InGaI6 (C2)

This crystal was derived from InAt3 (C2/m; itself a constructed crystal) by replacing 50% of the In by Ga in an ordered pattern, then replacing At by I.

Structure relaxed by r2SCAN+D3(BJ) in our DFT code. Relaxed separately: the hybrid HSE06+D3(BJ) (our DFT code) and rVV10 (our DFT code).

Computing times, on virtual CPUs of a shared AMD EPYC server
Method | k-points | One run
r2SCAN+D3(BJ) (our DFT code) | 4×4×4 | 2.3 min on 1 CPU
r2SCAN+D3(BJ) (VASP) | 4×4×4 | not given
rVV10 (our DFT code) | 4×4×4 | 1.7 min on 1 CPU
SCAN (VASP) | 4×4×4 | not given
mTASK (VASP) | 4×4×4 | not given
RS-DDH+SOC (our DFT code) | 2×2×2 | 2.8 min on 4 CPUs
HSE06+D3(BJ) (our DFT code) | 3×3×3 | 2.7 min on 2 CPUs
One run is the wall time to compute the 8-atom cell from scratch, at fixed geometry with those k-points, plus any analysis of its bands, orbitals and charges, which differs between methods. One run of RS-DDH+SOC (our DFT code) leaves out the run for its permittivity. Semilocal runs correct the energies, forces and stresses of HSE06+D3(BJ) (our DFT code) for a coarse k-mesh, and a single run's time leaves them out.

Spin-orbit coupling is left out of the properties listed below, though the crystal holds I. The formation energy's elemental references include the I2 molecule. HSE06+D3(BJ) (our DFT code): In tests on layered crystals, this functional made a layer's own lattice about 1% too small, and put the layers about 3% too close. The HSE06+D3(BJ) k-mesh is coarse, which can put its gap about 0.05 eV off.

The crystal is monoclinic (C2). Its primitive cell in POSCAR format:
InGaI6
1.0
3.5732 -6.1951 0.0049
3.5732 6.1951 0.0049
-2.3064 0 6.8552
Ga In I
1 1 6
Direct
0.8328 0.1672 0
0.166 0.834 0
0.2223 0.2351 0.2433
0.7649 0.7777 0.7567
0.9186 0.5645 0.2414
0.0693 0.4095 0.7622
0.4355 0.0814 0.7586
0.5905 0.9307 0.2378

Band gap (eV): r2SCAN+D3(BJ) gives 1.48, HSE06+D3(BJ) gives 1.89, rVV10 gives 0.73
Formation energy (eV/atom): r2SCAN+D3(BJ) gives −0.806, HSE06+D3(BJ) gives −0.877, rVV10 gives −0.786
Volume per atom (Å³): r2SCAN+D3(BJ) gives 37.96, HSE06+D3(BJ) gives 35.44, rVV10 gives 38.12
Bulk modulus (GPa): HSE06+D3(BJ) gives 18, rVV10 gives 16

In r2SCAN+D3(BJ) the gap is indirect; the valence edge is mainly I p; the conduction edge is mainly I p and Ga s.

At 0 K, r2SCAN+D3(BJ) finds no imaginary vibration at the zone centre, though local-orbital optB88-vdW in the program CP2K finds it unstable, with imaginary vibration at the zone centre (down to 40i cm⁻¹).